Relaxed surfaces of Bi2Fe4O9 (Pbam)

Miller indices refer to the conventional cell with roughly a = 8.0 Å, b = 8.5 Å, c = 6.0 Å. A slab's termination, or an adsorbate's site, needn't be the most stable one. Unless it was free, the lattice is the bulk crystal's, which may come from another functional.

A (100) slab (8 Bi, 16 Fe and 36 O atoms), relaxed in r2SCAN with the first 36 atoms held:
60
Lattice="8.4508 0 0 0 12.0113 0 0 0 23.5607" pbc="T T F"
Fe 4.206 1.564 9.791
O -0.001 3.003 9.79
Fe 4.206 4.441 9.791
Fe 4.206 7.57 9.791
O -0.001 9.008 9.79
Fe 4.206 10.447 9.791
O 2.487 1.471 10.815
O 2.487 4.535 10.815
O 2.487 7.476 10.815
O 2.487 10.541 10.815
O 5 3.003 10.861
O 5 9.008 10.861
O 4.805 0 10.997
Fe 1.369 3.003 10.968
O 4.805 6.006 10.997
Fe 1.369 9.008 10.968
Bi 6.959 0 11.205
Bi 6.959 6.006 11.205
Bi 2.733 0 12.356
Bi 2.733 6.006 12.356
O 0.579 0 12.564
Fe 5.595 3.003 12.593
O 0.579 6.006 12.564
Fe 5.595 9.008 12.593
O 6.713 1.471 12.746
O 0.774 3.003 12.7
O 6.713 4.535 12.746
O 6.713 7.476 12.746
O 0.774 9.008 12.7
O 6.713 10.541 12.746
Fe 8.431 1.564 13.77
O 4.225 3.003 13.771
Fe 8.431 4.441 13.77
Fe 8.431 7.57 13.77
O 4.225 9.008 13.771
Fe 8.431 10.447 13.77
Bi 5.539 0 7.362
Bi 5.539 6.006 7.362
O 3.876 0 8.515
O 3.876 6.006 8.515
O 6.233 1.395 8.712
O 3.792 3.003 8.662
O 6.233 4.611 8.712
O 6.233 7.4 8.712
O 3.792 9.008 8.662
O 6.233 10.616 8.712
Fe 6.737 3.003 9.409
Fe 6.737 9.008 9.409
Fe 2.511 3.003 14.152
Fe 2.511 9.008 14.152
O 2.008 1.395 14.849
O 2.008 4.611 14.849
O 2.008 7.4 14.849
O 2.008 10.616 14.849
O 8.018 3.003 14.899
O 8.018 9.008 14.899
O 8.102 0 15.046
O 8.102 6.006 15.046
Bi 1.314 0 16.199
Bi 1.314 6.006 16.199

A (100) slab with OH added as an adsorbate (8 Bi, 16 Fe, 1 H and 37 O atoms, net moment 1 μB), relaxed in r2SCAN with the first 42 atoms held:
62
Lattice="8.4508 0 0 0 12.0113 0 0 0 23.5607" pbc="T T F"
Bi 5.539 0 6.112
Bi 5.539 6.006 6.112
O 3.876 0 7.265
O 3.876 6.006 7.265
O 3.792 3.003 7.412
O 3.792 9.008 7.412
O 6.233 1.395 7.462
O 6.233 4.611 7.462
O 6.233 7.4 7.462
O 6.233 10.616 7.462
Fe 6.737 3.003 8.159
Fe 6.737 9.008 8.159
Fe 4.206 1.564 8.541
O -0.001 3.003 8.54
Fe 4.206 4.441 8.541
Fe 4.206 7.57 8.541
O -0.001 9.008 8.54
Fe 4.206 10.447 8.541
O 2.487 1.471 9.565
O 5 3.003 9.611
O 2.487 4.535 9.565
O 2.487 7.476 9.565
O 5 9.008 9.611
O 2.487 10.541 9.565
O 4.805 0 9.747
Fe 1.369 3.003 9.718
O 4.805 6.006 9.747
Fe 1.369 9.008 9.718
Bi 6.959 0 9.955
Bi 6.959 6.006 9.955
Bi 2.733 0 11.106
Bi 2.733 6.006 11.106
O 0.579 0 11.314
Fe 5.595 3.003 11.343
O 0.579 6.006 11.314
Fe 5.595 9.008 11.343
O 6.713 1.471 11.496
O 0.774 3.003 11.45
O 6.713 4.535 11.496
O 6.713 7.476 11.496
O 0.774 9.008 11.45
O 6.713 10.541 11.496
O 4.04 2.991 12.245
O 4.018 9.048 12.211
Fe 8.27 1.548 12.59
Fe 8.322 4.584 12.597
Fe 8.243 7.559 12.644
Fe 8.245 10.511 12.626
Fe 2.34 3.046 12.76
Fe 2.339 9.016 12.789
O 1.665 4.609 13.391
O 7.758 3.197 13.491
O 1.843 7.417 13.52
O 1.745 1.519 13.649
O 1.843 10.627 13.569
O 7.775 9.056 13.673
O 7.954 6.055 13.849
O 7.965 0.068 13.866
Bi 1.266 0.004 14.966
Bi 1.152 6.284 15.16
H 8.316 8.484 15.338
O 0.363 8.001 16.03

A (100) slab (8 Bi, 16 Fe and 36 O atoms), relaxed in r2SCAN with the first 42 atoms held:
60
Lattice="8.4508 0 0 0 12.0113 0 0 0 23.5607" pbc="T T F"
Bi 5.539 0 6.112
Bi 5.539 6.006 6.112
O 3.876 0 7.265
O 3.876 6.006 7.265
O 3.792 3.003 7.412
O 3.792 9.008 7.412
O 6.233 1.395 7.462
O 6.233 4.611 7.462
O 6.233 7.4 7.462
O 6.233 10.616 7.462
Fe 6.737 3.003 8.159
Fe 6.737 9.008 8.159
Fe 4.206 1.564 8.541
O -0.001 3.003 8.54
Fe 4.206 4.441 8.541
Fe 4.206 7.57 8.541
O -0.001 9.008 8.54
Fe 4.206 10.447 8.541
O 2.487 1.471 9.565
O 5 3.003 9.611
O 2.487 4.535 9.565
O 2.487 7.476 9.565
O 5 9.008 9.611
O 2.487 10.541 9.565
O 4.805 0 9.747
Fe 1.369 3.003 9.718
O 4.805 6.006 9.747
Fe 1.369 9.008 9.718
Bi 6.959 0 9.955
Bi 6.959 6.006 9.955
Bi 2.733 0 11.106
Bi 2.733 6.006 11.106
O 0.579 0 11.314
Fe 5.595 3.003 11.343
O 0.579 6.006 11.314
Fe 5.595 9.008 11.343
O 6.713 1.471 11.496
O 0.774 3.003 11.45
O 6.713 4.535 11.496
O 6.713 7.476 11.496
O 0.774 9.008 11.45
O 6.713 10.541 11.496
O 4.021 3.002 12.215
O 4.022 9.007 12.217
Fe 8.246 1.528 12.626
Fe 8.247 4.48 12.624
Fe 8.246 7.534 12.624
Fe 8.246 10.484 12.625
Fe 2.343 3.003 12.78
Fe 2.344 9.009 12.78
O 1.892 1.433 13.624
O 1.897 4.574 13.625
O 1.895 7.44 13.626
O 1.892 10.578 13.626
O 7.822 3.004 13.671
O 7.82 9.009 13.671
O 8.005 0 13.886
O 8.006 6.006 13.884
Bi 1.303 0.001 14.964
Bi 1.303 6.007 14.963

A (100) slab (8 Bi, 16 Fe and 36 O atoms), relaxed in HSE06+D4 with the first 42 atoms held:
60
Lattice="8.4508 0 0 0 12.0113 0 0 0 23.5607" pbc="T T F"
Bi 5.539 0 6.112
Bi 5.539 6.006 6.112
O 3.876 0 7.265
O 3.876 6.006 7.265
O 3.792 3.003 7.412
O 3.792 9.008 7.412
O 6.233 1.395 7.462
O 6.233 4.611 7.462
O 6.233 7.4 7.462
O 6.233 10.616 7.462
Fe 6.737 3.003 8.159
Fe 6.737 9.008 8.159
Fe 4.206 1.564 8.541
O -0.001 3.003 8.54
Fe 4.206 4.441 8.541
Fe 4.206 7.57 8.541
O -0.001 9.008 8.54
Fe 4.206 10.447 8.541
O 2.487 1.471 9.565
O 5 3.003 9.611
O 2.487 4.535 9.565
O 2.487 7.476 9.565
O 5 9.008 9.611
O 2.487 10.541 9.565
O 4.805 0 9.747
Fe 1.369 3.003 9.718
O 4.805 6.006 9.747
Fe 1.369 9.008 9.718
Bi 6.959 0 9.955
Bi 6.959 6.006 9.955
Bi 2.733 0 11.106
Bi 2.733 6.006 11.106
O 0.579 0 11.314
Fe 5.595 3.003 11.343
O 0.579 6.006 11.314
Fe 5.595 9.008 11.343
O 6.713 1.471 11.496
O 0.774 3.003 11.45
O 6.713 4.535 11.496
O 6.713 7.476 11.496
O 0.774 9.008 11.45
O 6.713 10.541 11.496
O 4.02 3.003 12.215
O 4.02 9.008 12.215
Fe 8.248 1.531 12.619
Fe 8.248 4.474 12.619
Fe 8.248 7.537 12.619
Fe 8.248 10.48 12.619
Fe 2.349 3.003 12.784
Fe 2.349 9.008 12.784
O 1.894 1.428 13.61
O 1.894 4.578 13.61
O 1.894 7.434 13.61
O 1.894 10.583 13.61
O 7.829 3.003 13.661
O 7.829 9.008 13.661
O 8.013 0 13.884
O 8.013 6.006 13.884
Bi 1.308 0 14.936
Bi 1.308 6.006 14.936

A (100) slab with OH added as an adsorbate (8 Bi, 16 Fe, 1 H and 37 O atoms, net moment 1 μB), relaxed in HSE06+D4 with the first 42 atoms held:
62
Lattice="8.4508 0 0 0 12.0113 0 0 0 23.5607" pbc="T T F"
Bi 5.539 0 6.112
Bi 5.539 6.006 6.112
O 3.876 0 7.265
O 3.876 6.006 7.265
O 3.792 3.003 7.412
O 3.792 9.008 7.412
O 6.233 1.395 7.462
O 6.233 4.611 7.462
O 6.233 7.4 7.462
O 6.233 10.616 7.462
Fe 6.737 3.003 8.159
Fe 6.737 9.008 8.159
Fe 4.206 1.564 8.541
O -0.001 3.003 8.54
Fe 4.206 4.441 8.541
Fe 4.206 7.57 8.541
O -0.001 9.008 8.54
Fe 4.206 10.447 8.541
O 2.487 1.471 9.565
O 5 3.003 9.611
O 2.487 4.535 9.565
O 2.487 7.476 9.565
O 5 9.008 9.611
O 2.487 10.541 9.565
O 4.805 0 9.747
Fe 1.369 3.003 9.718
O 4.805 6.006 9.747
Fe 1.369 9.008 9.718
Bi 6.959 0 9.955
Bi 6.959 6.006 9.955
Bi 2.733 0 11.106
Bi 2.733 6.006 11.106
O 0.579 0 11.314
Fe 5.595 3.003 11.343
O 0.579 6.006 11.314
Fe 5.595 9.008 11.343
O 6.713 1.471 11.496
O 0.774 3.003 11.45
O 6.713 4.535 11.496
O 6.713 7.476 11.496
O 0.774 9.008 11.45
O 6.713 10.541 11.496
O 4.021 9.048 12.213
O 4.05 3.001 12.252
Fe 8.268 1.561 12.577
Fe 8.334 4.588 12.585
Fe 8.252 7.563 12.629
Fe 8.237 10.504 12.63
Fe 2.357 3.054 12.774
Fe 2.349 9.016 12.794
O 1.663 4.618 13.367
O 7.772 3.237 13.5
O 1.833 7.419 13.504
O 1.853 10.63 13.557
O 1.789 1.521 13.653
O 7.773 9.054 13.659
O 7.954 6.059 13.835
O 7.994 0.085 13.873
Bi 1.297 0.008 14.945
Bi 1.135 6.296 15.133
H 8.309 8.49 15.307
O 0.359 8.008 15.995
